Relaxed structures from a DFT study of these cases:
- MoO2Cl2 adsorbed on a full inhibitor layer of tris(dimethylamino)(methyl)silane (bound by SiMe(NMe2)3 + H* → SiC5H15N2* + C2H7N; 1.8 per nm²) on amorphous Al2O3 with 7.2 OH per nm²
- the reaction O-H* + MoO2Cl2 → O-MoO2Cl* + HCl at a full inhibitor layer of tris(dimethylamino)(methyl)silane (bound by SiMe(NMe2)3 + H* → SiC5H15N2* + C2H7N; 1.8 per nm²) on amorphous Al2O3 with 7.2 OH per nm²
- the reaction O-[C5H15N2Si]* + MoO2Cl2 → O-MoOCl2(O[C5H15N2Si])* at a full inhibitor layer of tris(dimethylamino)(methyl)silane (bound by SiMe(NMe2)3 + H* → SiC5H15N2* + C2H7N; 1.8 per nm²) on amorphous Al2O3 with 7.2 OH per nm²
- MoO2Cl2 adsorbed on a full inhibitor layer of tris(dimethylamino)(methyl)silane (bound by SiMe(NMe2)3 + H* → SiC5H15N2* + C2H7N; 1.8 per nm²), less one molecule per cell, on amorphous Al2O3 with 7.2 OH per nm²
- the reaction O-H* + MoO2Cl2 → O-MoO2Cl* + HCl at a full inhibitor layer of tris(dimethylamino)(methyl)silane (bound by SiMe(NMe2)3 + H* → SiC5H15N2* + C2H7N; 1.8 per nm²), less one molecule per cell, on amorphous Al2O3 with 7.2 OH per nm²
- the reaction O-[C5H15N2Si]* + MoO2Cl2 → O-MoO2Cl* + [C5H15N2Si]Cl at a full inhibitor layer of tris(dimethylamino)(methyl)silane (bound by SiMe(NMe2)3 + H* → SiC5H15N2* + C2H7N; 1.8 per nm²), less one molecule per cell, on amorphous Al2O3 with 7.2 OH per nm²

They can include metastable forms and reference structures, such as a clean host or a free molecule. Learned potentials proposed many of the starting structures, and made any amorphous part.

A slab (Al36C10Cl2H42MoN4O63Si2), relaxed in r2SCAN+rVV10 with the first 52 atoms held:
160
Lattice="10.3634 0 0 -0.0736 10.699 0 0 0 30" pbc="T T F"
H 0.559 4.656 6
H 9.607 0.713 6.199
H 5.632 10.403 6.731
O 0.467 5.129 6.829
O 9.748 10.666 6.761
H 9.216 6.821 7.071
O 5.081 10.394 7.52
H 5.85 3.325 7.611
H 1.074 0.032 7.696
O 8.667 6.339 7.703
O 9.895 2.857 7.856
O 7.309 9.059 7.923
O 7.394 1.112 8.008
O 5.21 2.731 8.013
O 2.407 3.369 8.13
Al 9.449 4.684 8.081
Al 1.776 5.05 8.104
O 2.843 6.349 8.106
Al 8.641 10.293 8.097
O 1.708 0.529 8.281
Al 1.059 2.227 8.485
Al 5.694 1.061 8.626
O 7.882 4.029 8.639
O 9.609 8.793 8.656
Al 8.473 2.212 8.85
Al 5.698 9.097 8.78
Al 8.071 7.672 8.858
O 3.776 9.044 9.201
Al 3.864 3.176 9.336
O 0.419 4.942 9.326
O 9.387 0.712 9.424
Al 3.141 7.388 9.432
O 4.031 1.361 9.509
O 6.329 7.542 9.528
Al 2.936 10.63 9.5
O 5.972 10.427 9.972
Al 6.879 4.149 10.114
O 0.801 2.328 10.245
O 5.134 4.168 10.174
Al 10.305 8.272 10.16
O 1.593 7.613 10.329
O 9.011 7.104 10.36
O 7.605 2.534 10.503
O 2.728 4.054 10.619
Al 0.226 0.58 10.739
O 4.096 6.629 10.674
Al 0.954 4.024 10.781
O 1.936 10.629 10.955
O 7.274 5.504 11.122
Al 5.875 6.843 11.183
O 9.971 9.604 11.252
Al 4.009 4.947 11.604
Al 8.884 5.922 11.694
Al 5.918 10.134 11.669
O 10.059 4.539 11.959
Al 8.056 1.791 12.067
Al 1.99 7.266 12.083
O 9.802 1.354 12.223
O 6.339 8.427 12.187
O 7.129 0.403 12.485
O 2.462 5.642 12.562
O 5.24 5.94 12.596
O 4.414 10.519 12.609
O 0.286 7.461 12.693
Al 2.527 10.388 12.687
O 4.521 3.543 12.759
Al 10.056 9.15 12.895
O 2.743 8.54 13.069
O 7.603 3.048 13.187
O 2.294 1.405 13.327
O 8.627 5.938 13.496
O 0.866 10.206 13.561
Al 0.388 1.196 13.746
Al 3.476 2.581 13.788
Al 6.004 3.287 13.799
Al 9.706 4.371 13.817
Al 7.051 8.543 13.85
O 8.801 8.628 13.969
Al 5.132 0.146 14.25
Al 2.27 5.351 14.32
Al 5.159 6.128 14.292
O 0.298 2.899 14.427
Al 9.955 7.054 14.444
O 5.008 1.875 14.516
O 0.553 5.528 14.526
H 1.275 3.248 14.702
O 2.601 3.717 14.757
O 3.521 6.567 14.784
O 6.504 7.15 14.758
O 6.527 10.005 14.797
O 6.052 4.703 14.891
Al 2.832 8.28 14.905
O 9.395 0.908 14.976
Al 7.639 5.638 15.076
O 3.669 9.966 15.107
O 8.657 4.156 15.297
O 1.023 8.015 15.258
Al 8.019 0.03 15.679
Al 9.14 2.536 15.852
O 8.856 6.758 15.933
H 3.51 10.246 16.06
H 0.955 7.863 16.211
O 7.522 1.658 16.325
H 8.519 7.594 16.316
H 3.065 1.955 16.538
O 3.135 8.106 16.746
O 8.298 9.469 16.82
H 5.218 1.043 16.874
H 7.262 1.942 17.231
O 9.864 2.637 17.421
H 1.699 1.411 17.526
C 2.783 1.549 17.513
H 6.282 4.285 17.537
Cl 2.307 5.473 17.507
O 5.391 6.828 17.53
H 8.982 9.609 17.477
H 0.799 9.719 17.468
H 7.987 4.82 17.551
H 5.376 10.188 17.712
N 3.486 0.279 17.759
C 4.944 0.456 17.755
Mo 3.849 7.166 18.097
C 7.17 4.431 18.163
H 3.027 2.318 18.258
H 1.034 8.211 18.369
C 1.043 9.302 18.45
H 5.32 1.002 18.627
N 7.569 3.174 18.803
Si 9.271 2.751 18.93
H 6.915 5.198 18.903
Si 2.709 9.96 18.991
H 0.25 9.578 19.143
H 8.738 0.345 19.242
O 3.785 8.703 19.178
H 0.138 5.875 19.461
H 5.665 3.069 19.678
H 0.006 0.744 19.81
C 9.336 1.091 19.773
H 8.808 5.482 19.815
N 10.118 3.845 19.948
H 1.866 4.064 19.922
C 6.713 2.934 19.963
H 3.958 1.652 20.142
C 9.838 5.258 20.086
Cl 3.992 5.936 20.121
H 6.841 1.919 20.342
H 1.277 2.437 20.3
C 1.077 3.501 20.437
N 2.59 0.09 20.473
H 8.98 1.144 20.804
H 6.914 3.64 20.781
C 3.582 1.037 20.958
H 9.985 5.57 21.128
H 1.123 9.379 21.195
H 4.434 0.541 21.445
H 1.162 3.727 21.509
C 1.837 10.114 21.571
H 3.125 1.711 21.689
H 1.359 0.143 22.176
H 2.543 9.588 22.226

A slab (Al36C10Cl2H42MoN4O63Si2), relaxed in r2SCAN+rVV10 with the first 52 atoms held:
160
Lattice="10.3634 0 0 -0.0736 10.699 0 0 0 30" pbc="T T F"
H 0.559 4.656 6
H 9.607 0.713 6.199
H 5.632 10.403 6.731
O 0.467 5.129 6.829
O 9.748 10.666 6.761
H 9.216 6.821 7.071
O 5.081 10.394 7.52
H 5.85 3.325 7.611
H 1.074 0.032 7.696
O 8.667 6.339 7.703
O 9.895 2.857 7.856
O 7.309 9.059 7.923
O 7.394 1.112 8.008
O 5.21 2.731 8.013
O 2.407 3.369 8.13
Al 9.449 4.684 8.081
Al 1.776 5.05 8.104
O 2.843 6.349 8.106
Al 8.641 10.293 8.097
O 1.708 0.529 8.281
Al 1.059 2.227 8.485
Al 5.694 1.061 8.626
O 7.882 4.029 8.639
O 9.609 8.793 8.656
Al 8.473 2.212 8.85
Al 5.698 9.097 8.78
Al 8.071 7.672 8.858
O 3.776 9.044 9.201
Al 3.864 3.176 9.336
O 0.419 4.942 9.326
O 9.387 0.712 9.424
Al 3.141 7.388 9.432
O 4.031 1.361 9.509
O 6.329 7.542 9.528
Al 2.936 10.63 9.5
O 5.972 10.427 9.972
Al 6.879 4.149 10.114
O 0.801 2.328 10.245
O 5.134 4.168 10.174
Al 10.305 8.272 10.16
O 1.593 7.613 10.329
O 9.011 7.104 10.36
O 7.605 2.534 10.503
O 2.728 4.054 10.619
Al 0.226 0.58 10.739
O 4.096 6.629 10.674
Al 0.954 4.024 10.781
O 1.936 10.629 10.955
O 7.274 5.504 11.122
Al 5.875 6.843 11.183
O 9.971 9.604 11.252
Al 4.009 4.947 11.604
Al 8.884 5.922 11.694
Al 5.918 10.134 11.669
O 10.059 4.539 11.959
Al 8.056 1.789 12.066
Al 1.99 7.267 12.084
O 9.802 1.354 12.223
O 6.338 8.426 12.187
O 7.134 0.398 12.484
O 2.46 5.642 12.561
O 5.24 5.939 12.595
O 4.414 10.518 12.612
O 0.286 7.463 12.696
Al 2.527 10.387 12.687
O 4.521 3.541 12.758
Al 10.054 9.151 12.895
O 2.743 8.54 13.07
O 7.602 3.044 13.188
O 2.294 1.403 13.329
O 8.628 5.94 13.496
O 0.864 10.205 13.564
Al 0.388 1.196 13.745
Al 3.476 2.581 13.787
Al 6.003 3.285 13.8
Al 9.707 4.373 13.816
Al 7.05 8.544 13.849
O 8.801 8.63 13.973
Al 5.129 0.144 14.254
Al 2.271 5.35 14.319
Al 5.159 6.127 14.29
O 0.297 2.899 14.423
Al 9.956 7.055 14.447
O 5.007 1.874 14.516
O 0.554 5.527 14.53
H 1.267 3.245 14.701
O 2.605 3.718 14.757
O 3.522 6.567 14.78
O 6.503 7.15 14.756
O 6.525 10.003 14.799
O 6.052 4.703 14.892
Al 2.835 8.278 14.908
O 9.39 0.911 14.975
Al 7.638 5.64 15.073
O 3.667 9.965 15.112
O 8.653 4.157 15.293
O 1.027 8.013 15.265
Al 8.018 0.026 15.68
Al 9.125 2.536 15.848
O 8.856 6.757 15.935
H 3.507 10.244 16.067
H 0.957 7.859 16.217
O 7.516 1.65 16.332
H 8.518 7.593 16.318
H 2.974 1.93 16.518
O 3.154 8.093 16.746
O 8.301 9.466 16.821
H 5.161 1.09 16.855
H 7.268 1.919 17.248
O 9.853 2.651 17.415
H 1.619 1.321 17.481
C 2.694 1.512 17.489
H 7.881 4.733 17.507
Cl 2.379 5.448 17.502
O 5.427 6.843 17.538
H 8.977 9.609 17.486
H 0.798 9.654 17.485
H 6.189 4.175 17.591
N 3.452 0.279 17.751
C 4.901 0.522 17.752
H 5.375 10.276 17.751
Mo 3.881 7.17 18.099
H 2.884 2.294 18.236
C 7.103 4.35 18.171
H 1.058 8.163 18.406
C 1.054 9.255 18.472
H 5.243 1.115 18.608
N 7.558 3.116 18.819
Si 9.278 2.754 18.93
H 6.874 5.132 18.904
Si 2.711 9.95 18.995
O 3.814 8.715 19.171
H 0.26 9.53 19.165
H 8.771 0.358 19.284
H 0.203 5.854 19.311
H 8.845 5.538 19.586
H 0.072 0.749 19.75
C 9.404 1.101 19.778
H 5.695 3.012 19.779
N 10.094 3.883 19.937
C 9.848 5.311 19.942
C 6.754 2.881 20.019
H 1.849 4.043 19.952
H 3.903 1.679 20.127
Cl 4.013 5.958 20.133
H 6.901 1.869 20.397
N 2.586 0.08 20.477
H 1.2 2.48 20.476
C 1.029 3.557 20.498
H 9.109 1.153 20.828
H 6.99 3.593 20.822
C 3.557 1.054 20.948
H 9.94 5.704 20.962
H 1.153 9.344 21.217
H 4.43 0.585 21.424
H 1.091 3.891 21.542
C 1.859 10.091 21.583
H 3.091 1.716 21.685
H 1.376 0.11 22.195
H 2.583 9.577 22.229

A slab (Al36C5Cl2H28MoN2O63Si), relaxed in r2SCAN+rVV10 with the first 52 atoms held:
138
Lattice="10.3634 0 0 -0.0736 10.699 0 0 0 27.5" pbc="T T F"
H 0.559 4.656 6
H 9.607 0.713 6.199
H 5.632 10.403 6.731
O 0.467 5.129 6.829
O 9.748 10.666 6.761
H 9.216 6.821 7.071
O 5.081 10.394 7.52
H 5.85 3.325 7.611
H 1.074 0.032 7.696
O 8.667 6.339 7.703
O 9.895 2.857 7.856
O 7.309 9.059 7.923
O 7.394 1.112 8.008
O 5.21 2.731 8.013
O 2.407 3.369 8.13
Al 9.449 4.684 8.081
Al 1.776 5.05 8.104
O 2.843 6.349 8.106
Al 8.641 10.293 8.097
O 1.708 0.529 8.281
Al 1.059 2.227 8.485
Al 5.694 1.061 8.626
O 7.882 4.029 8.639
O 9.609 8.793 8.656
Al 8.473 2.212 8.85
Al 5.698 9.097 8.78
Al 8.071 7.672 8.858
O 3.776 9.044 9.201
Al 3.864 3.176 9.336
O 0.419 4.942 9.326
O 9.387 0.712 9.424
Al 3.141 7.388 9.432
O 4.031 1.361 9.509
O 6.329 7.542 9.528
Al 2.936 10.63 9.5
O 5.972 10.427 9.972
Al 6.879 4.149 10.114
O 0.801 2.328 10.245
O 5.134 4.168 10.174
Al 10.305 8.272 10.16
O 1.593 7.613 10.329
O 9.011 7.104 10.36
O 7.605 2.534 10.503
O 2.728 4.054 10.619
Al 0.226 0.58 10.739
O 4.096 6.629 10.674
Al 0.954 4.024 10.781
O 1.936 10.629 10.955
O 7.274 5.504 11.122
Al 5.875 6.843 11.183
O 9.971 9.604 11.252
Al 4.009 4.947 11.604
Al 5.9 10.114 11.645
Al 8.883 5.94 11.712
O 10.051 4.544 11.939
Al 8.021 1.803 12.082
Al 1.995 7.278 12.078
O 9.741 1.302 12.224
O 6.366 8.429 12.196
O 4.389 10.539 12.486
O 6.914 0.535 12.568
O 2.484 5.653 12.567
O 5.24 5.963 12.619
O 0.278 7.45 12.654
Al 2.552 10.379 12.698
O 4.507 3.575 12.78
Al 10.089 9.145 12.9
O 2.752 8.527 13.064
O 7.647 3.069 13.233
O 2.285 1.442 13.307
O 8.619 5.96 13.506
O 0.891 10.226 13.539
Al 0.394 1.214 13.733
Al 3.506 2.547 13.772
Al 6.018 3.323 13.789
Al 9.675 4.374 13.794
Al 7.065 8.45 13.873
O 8.809 8.645 13.969
Al 5.291 0.183 14.063
Al 2.261 5.427 14.308
Al 5.153 6.126 14.323
O 0.151 2.871 14.388
Al 9.949 7.024 14.402
O 5.044 1.888 14.488
O 0.555 5.502 14.49
O 2.589 3.724 14.78
O 6.571 9.936 14.76
H 1.644 3.369 14.858
O 6.005 4.678 14.925
O 3.519 6.568 14.869
O 6.498 7.119 14.864
O 3.79 10.019 14.907
O 9.483 0.794 15.045
Al 2.842 8.354 14.954
O 1 7.994 15.158
O 8.675 4.206 15.333
Al 7.569 5.619 15.375
Al 9.104 2.504 15.636
Al 8.002 10.594 15.622
O 8.95 6.783 15.946
H 3.717 10.394 15.864
O 7.523 1.573 16.124
H 0.962 7.934 16.125
H 8.663 7.631 16.355
H 2.425 1.836 16.596
H 6.738 1.884 16.581
O 2.881 8.409 16.734
H 1.531 0.31 16.771
O 8.298 9.39 16.828
C 2.279 0.959 17.238
H 4.716 1.969 17.216
O 9.577 2.967 17.327
O 7.46 5.162 17.299
H 4.918 7.106 17.296
N 3.542 0.238 17.402
Cl 0.986 5.268 17.628
H 8.856 9.491 17.599
H 6.503 7.727 17.808
C 4.588 1.122 17.904
H 5.524 0.567 17.986
Mo 9.051 4.976 18.038
Si 3.312 9.26 18.014
H 9.647 2.36 18.067
C 5.475 7.525 18.133
H 1.877 1.327 18.193
N 4.83 8.739 18.601
H 4.35 1.545 18.89
H 5.518 6.77 18.93
H 1.039 9.615 18.966
Cl 9.101 7.068 19.054
C 1.995 9.228 19.329
O 8.803 4.162 19.473
H 1.823 8.197 19.648
H 6.463 9.537 19.671
C 5.414 9.246 19.824
H 2.271 9.809 20.213
H 4.874 10.125 20.184
H 5.398 8.492 20.623

A slab (Al36C5Cl2H28MoN2O63Si), relaxed in r2SCAN+rVV10 with the first 52 atoms held:
138
Lattice="10.3634 0 0 -0.0736 10.699 0 0 0 27.5" pbc="T T F"
H 0.559 4.656 6
H 9.607 0.713 6.199
H 5.632 10.403 6.731
O 0.467 5.129 6.829
O 9.748 10.666 6.761
H 9.216 6.821 7.071
O 5.081 10.394 7.52
H 5.85 3.325 7.611
H 1.074 0.032 7.696
O 8.667 6.339 7.703
O 9.895 2.857 7.856
O 7.309 9.059 7.923
O 7.394 1.112 8.008
O 5.21 2.731 8.013
O 2.407 3.369 8.13
Al 9.449 4.684 8.081
Al 1.776 5.05 8.104
O 2.843 6.349 8.106
Al 8.641 10.293 8.097
O 1.708 0.529 8.281
Al 1.059 2.227 8.485
Al 5.694 1.061 8.626
O 7.882 4.029 8.639
O 9.609 8.793 8.656
Al 8.473 2.212 8.85
Al 5.698 9.097 8.78
Al 8.071 7.672 8.858
O 3.776 9.044 9.201
Al 3.864 3.176 9.336
O 0.419 4.942 9.326
O 9.387 0.712 9.424
Al 3.141 7.388 9.432
O 4.031 1.361 9.509
O 6.329 7.542 9.528
Al 2.936 10.63 9.5
O 5.972 10.427 9.972
Al 6.879 4.149 10.114
O 0.801 2.328 10.245
O 5.134 4.168 10.174
Al 10.305 8.272 10.16
O 1.593 7.613 10.329
O 9.011 7.104 10.36
O 7.605 2.534 10.503
O 2.728 4.054 10.619
Al 0.226 0.58 10.739
O 4.096 6.629 10.674
Al 0.954 4.024 10.781
O 1.936 10.629 10.955
O 7.274 5.504 11.122
Al 5.875 6.843 11.183
O 9.971 9.604 11.252
Al 4.009 4.947 11.604
Al 8.879 5.938 11.707
Al 5.942 10.154 11.668
O 10.025 4.532 11.941
Al 8.094 1.819 12.062
Al 1.963 7.263 12.085
O 9.816 1.351 12.213
O 6.354 8.42 12.156
O 7.074 0.51 12.513
O 4.419 10.522 12.537
O 2.44 5.634 12.552
O 5.229 5.958 12.614
O 0.202 7.462 12.691
Al 2.566 10.347 12.694
O 4.564 3.549 12.77
Al 10.03 9.177 12.911
O 2.748 8.491 13.059
O 2.317 1.419 13.304
O 7.765 3.092 13.264
O 8.593 5.939 13.524
O 0.906 10.192 13.51
Al 0.478 1.188 13.691
Al 3.503 2.584 13.798
Al 6.063 3.268 13.811
Al 9.552 4.326 13.789
Al 6.959 8.446 13.84
O 8.662 8.958 13.978
Al 5.115 0.125 14.198
Al 2.257 5.318 14.299
Al 5.13 6.064 14.321
O 0.233 2.886 14.398
Al 10.02 6.938 14.41
O 5.037 1.863 14.501
O 0.53 5.416 14.485
H 1.179 3.26 14.677
O 6.423 9.889 14.736
O 2.591 3.692 14.774
O 3.491 6.516 14.846
O 6.449 7.108 14.838
O 9.543 0.815 14.918
O 6.056 4.656 14.917
Al 2.821 8.282 14.955
O 3.614 10.004 14.96
O 0.976 7.985 15.145
Al 8.099 10.425 15.299
Al 7.588 5.677 15.355
O 8.642 4.139 15.451
Al 9.033 2.384 15.66
O 8.916 6.908 15.806
O 7.512 1.407 15.906
H 3.437 10.396 15.949
H 0.895 7.988 16.11
H 8.699 7.752 16.275
H 6.825 1.621 16.544
H 1.991 1.675 16.535
H 1.169 0.11 16.73
O 2.865 8.259 16.745
O 8.506 9.402 16.668
H 4.295 1.934 17.109
C 1.887 0.796 17.187
N 3.192 0.153 17.345
O 7.46 5.548 17.312
H 5.114 7.387 17.336
O 9.577 2.634 17.404
H 0.154 2.844 17.484
H 8.301 9.67 17.564
C 4.199 1.102 17.815
Cl 0.346 5.236 17.772
H 5.158 0.591 17.899
H 6.496 8.281 17.974
Si 3.093 9.181 18.025
H 1.476 1.128 18.149
Mo 8.539 4.421 18.091
C 5.522 7.847 18.234
Cl 6.902 2.784 18.475
N 4.603 8.846 18.744
H 0.725 9.277 18.745
H 3.954 1.526 18.797
H 5.697 7.056 18.976
C 1.683 9.073 19.233
H 1.632 8.062 19.644
O 8.541 4.868 19.696
H 5.969 9.987 19.889
C 5.027 9.428 19.998
H 1.779 9.767 20.071
H 4.278 10.123 20.382
H 5.192 8.655 20.761

A slab (Al36C5H28N2O61Si), relaxed in r2SCAN+rVV10 with the first 52 atoms held:
133
Lattice="10.3634 0 0 -0.0736 10.699 0 0 0 27.5" pbc="T T F"
H 0.559 4.656 6
H 9.607 0.713 6.199
H 5.632 10.403 6.731
O 0.467 5.129 6.829
O 9.748 10.666 6.761
H 9.216 6.821 7.071
O 5.081 10.394 7.52
H 5.85 3.325 7.611
H 1.074 0.032 7.696
O 8.667 6.339 7.703
O 9.895 2.857 7.856
O 7.309 9.059 7.923
O 7.394 1.112 8.008
O 5.21 2.731 8.013
O 2.407 3.369 8.13
Al 9.449 4.684 8.081
Al 1.776 5.05 8.104
O 2.843 6.349 8.106
Al 8.641 10.293 8.097
O 1.708 0.529 8.281
Al 1.059 2.227 8.485
Al 5.694 1.061 8.626
O 7.882 4.029 8.639
O 9.609 8.793 8.656
Al 8.473 2.212 8.85
Al 5.698 9.097 8.78
Al 8.071 7.672 8.858
O 3.776 9.044 9.201
Al 3.864 3.176 9.336
O 0.419 4.942 9.326
O 9.387 0.712 9.424
Al 3.141 7.388 9.432
O 4.031 1.361 9.509
O 6.329 7.542 9.528
Al 2.936 10.63 9.5
O 5.972 10.427 9.972
Al 6.879 4.149 10.114
O 0.801 2.328 10.245
O 5.134 4.168 10.174
Al 10.305 8.272 10.16
O 1.593 7.613 10.329
O 9.011 7.104 10.36
O 7.605 2.534 10.503
O 2.728 4.054 10.619
Al 0.226 0.58 10.739
O 4.096 6.629 10.674
Al 0.954 4.024 10.781
O 1.936 10.629 10.955
O 7.274 5.504 11.122
Al 5.875 6.843 11.183
O 9.971 9.604 11.252
Al 4.009 4.947 11.604
Al 5.886 10.128 11.644
Al 8.893 5.926 11.701
O 10.068 4.552 11.958
Al 8.01 1.813 12.089
Al 1.99 7.28 12.082
O 9.733 1.314 12.207
O 6.36 8.447 12.187
O 4.382 10.543 12.499
O 6.902 0.538 12.577
O 2.475 5.653 12.568
O 5.237 5.965 12.614
O 0.276 7.438 12.671
Al 2.545 10.389 12.696
O 4.495 3.593 12.807
Al 10.09 9.142 12.9
O 2.743 8.529 13.074
O 7.606 3.11 13.183
O 2.29 1.439 13.302
O 8.626 5.929 13.509
O 0.885 10.232 13.532
Al 0.373 1.22 13.723
Al 3.495 2.551 13.787
Al 6.01 3.322 13.814
Al 9.701 4.346 13.831
Al 7.063 8.511 13.859
O 8.81 8.618 13.954
Al 5.293 0.196 14.071
Al 2.257 5.414 14.302
Al 5.142 6.145 14.314
O 0.212 2.884 14.372
Al 9.951 7.047 14.445
O 5.034 1.895 14.503
O 0.554 5.52 14.554
H 1.609 3.35 14.821
O 2.573 3.723 14.793
O 6.501 7.142 14.79
O 6.584 9.972 14.788
O 6.032 4.715 14.932
O 3.508 6.566 14.874
O 3.819 9.992 14.93
O 9.429 0.828 14.963
Al 2.841 8.359 14.961
Al 7.649 5.632 15.093
O 0.983 8.036 15.177
O 8.647 4.165 15.356
Al 7.998 10.667 15.66
Al 9.223 2.512 15.768
O 8.857 6.765 15.942
H 3.781 10.354 15.898
H 0.935 8.065 16.143
O 7.569 1.622 16.222
H 8.551 7.61 16.328
H 2.578 1.822 16.615
H 1.627 0.339 16.774
O 2.875 8.381 16.753
H 6.938 1.888 16.89
O 8.342 9.453 16.858
H 5.008 7.154 17.188
C 2.397 0.95 17.252
H 4.862 1.871 17.284
O 10.086 2.466 17.27
N 3.634 0.182 17.427
H 8.977 9.673 17.543
H 10.311 3.303 17.677
H 6.553 7.817 17.762
C 4.697 1.022 17.96
Si 3.336 9.221 18.033
H 5.617 0.441 18.05
C 5.541 7.519 18.065
H 1.985 1.321 18.196
N 4.82 8.634 18.646
H 5.625 6.691 18.784
H 4.451 1.437 18.948
H 1.088 9.691 18.98
C 2.014 9.243 19.348
H 1.793 8.223 19.671
H 6.432 9.45 19.735
C 5.401 9.099 19.884
H 2.314 9.811 20.232
H 4.827 9.93 20.3
H 5.43 8.303 20.642

A slab (Al36C5Cl2H28MoN2O63Si), relaxed in r2SCAN+rVV10 with the first 52 atoms held:
138
Lattice="10.3634 0 0 -0.0736 10.699 0 0 0 27.5" pbc="T T F"
H 0.559 4.656 6
H 9.607 0.713 6.199
H 5.632 10.403 6.731
O 0.467 5.129 6.829
O 9.748 10.666 6.761
H 9.216 6.821 7.071
O 5.081 10.394 7.52
H 5.85 3.325 7.611
H 1.074 0.032 7.696
O 8.667 6.339 7.703
O 9.895 2.857 7.856
O 7.309 9.059 7.923
O 7.394 1.112 8.008
O 5.21 2.731 8.013
O 2.407 3.369 8.13
Al 9.449 4.684 8.081
Al 1.776 5.05 8.104
O 2.843 6.349 8.106
Al 8.641 10.293 8.097
O 1.708 0.529 8.281
Al 1.059 2.227 8.485
Al 5.694 1.061 8.626
O 7.882 4.029 8.639
O 9.609 8.793 8.656
Al 8.473 2.212 8.85
Al 5.698 9.097 8.78
Al 8.071 7.672 8.858
O 3.776 9.044 9.201
Al 3.864 3.176 9.336
O 0.419 4.942 9.326
O 9.387 0.712 9.424
Al 3.141 7.388 9.432
O 4.031 1.361 9.509
O 6.329 7.542 9.528
Al 2.936 10.63 9.5
O 5.972 10.427 9.972
Al 6.879 4.149 10.114
O 0.801 2.328 10.245
O 5.134 4.168 10.174
Al 10.305 8.272 10.16
O 1.593 7.613 10.329
O 9.011 7.104 10.36
O 7.605 2.534 10.503
O 2.728 4.054 10.619
Al 0.226 0.58 10.739
O 4.096 6.629 10.674
Al 0.954 4.024 10.781
O 1.936 10.629 10.955
O 7.274 5.504 11.122
Al 5.875 6.843 11.183
O 9.971 9.604 11.252
Al 4.009 4.947 11.604
Al 8.891 5.93 11.696
Al 5.934 10.139 11.66
O 10.071 4.558 11.969
Al 8.063 1.775 12.059
Al 1.975 7.277 12.081
O 9.805 1.367 12.196
O 6.319 8.412 12.174
O 7.211 0.341 12.453
O 4.433 10.585 12.534
O 2.465 5.649 12.582
O 5.234 5.94 12.611
O 0.252 7.451 12.68
Al 2.558 10.364 12.726
O 4.484 3.568 12.807
Al 10.052 9.165 12.9
O 2.732 8.515 13.057
O 7.576 3.002 13.217
O 2.276 1.441 13.315
O 8.625 5.931 13.508
O 0.872 10.223 13.538
Al 0.398 1.22 13.707
Al 3.479 2.549 13.796
Al 5.985 3.286 13.809
Al 9.734 4.373 13.832
Al 7.02 8.529 13.822
O 8.774 8.636 13.971
Al 5.059 0.102 14.236
Al 2.26 5.437 14.323
Al 5.125 6.149 14.305
O 0.191 2.88 14.401
Al 9.943 7.07 14.429
O 5 1.869 14.546
O 0.552 5.538 14.568
O 2.579 3.736 14.817
O 6.497 7.14 14.77
O 6.488 9.981 14.755
O 9.401 0.813 14.918
H 1.631 3.371 14.883
O 6.018 4.703 14.912
O 3.505 6.586 14.885
Al 2.803 8.397 14.992
O 3.616 10.002 14.954
Al 7.62 5.63 15.058
O 0.954 8.042 15.206
O 8.629 4.172 15.339
Al 9.144 2.491 15.634
Al 7.967 10.615 15.577
O 8.837 6.763 15.949
O 7.575 1.574 16.249
H 0.919 8 16.174
H 8.541 7.634 16.318
H 3.623 10.588 16.496
H 6.766 1.925 16.624
O 8.33 9.379 16.747
O 2.828 8.313 16.813
H 2.393 1.832 16.903
H 1.459 0.319 16.985
O 9.992 2.499 17.223
H 9.823 6.083 17.16
H 5.071 7.264 17.163
N 3.495 0.127 17.51
C 2.238 0.91 17.469
H 4.697 1.86 17.529
H 8.615 9.688 17.616
H 6.517 8.091 17.773
H 5.528 0.346 18.021
C 4.603 0.92 18.079
Cl 0.315 5.769 18.123
C 5.573 7.616 18.063
Si 3.211 9.05 18.157
H 1.929 1.17 18.48
H 5.799 6.747 18.695
N 4.706 8.542 18.775
O 9.031 0.411 18.929
Mo 9.358 2.087 18.855
H 0.936 9.48 19.022
H 4.398 1.153 19.124
Cl 7.431 3.244 19.29
C 1.896 9.181 19.449
H 1.756 8.202 19.911
H 6.202 9.499 19.924
O 0.193 2.412 20
C 5.249 8.967 20.05
H 2.136 9.894 20.242
H 4.557 9.633 20.569
H 5.435 8.106 20.703
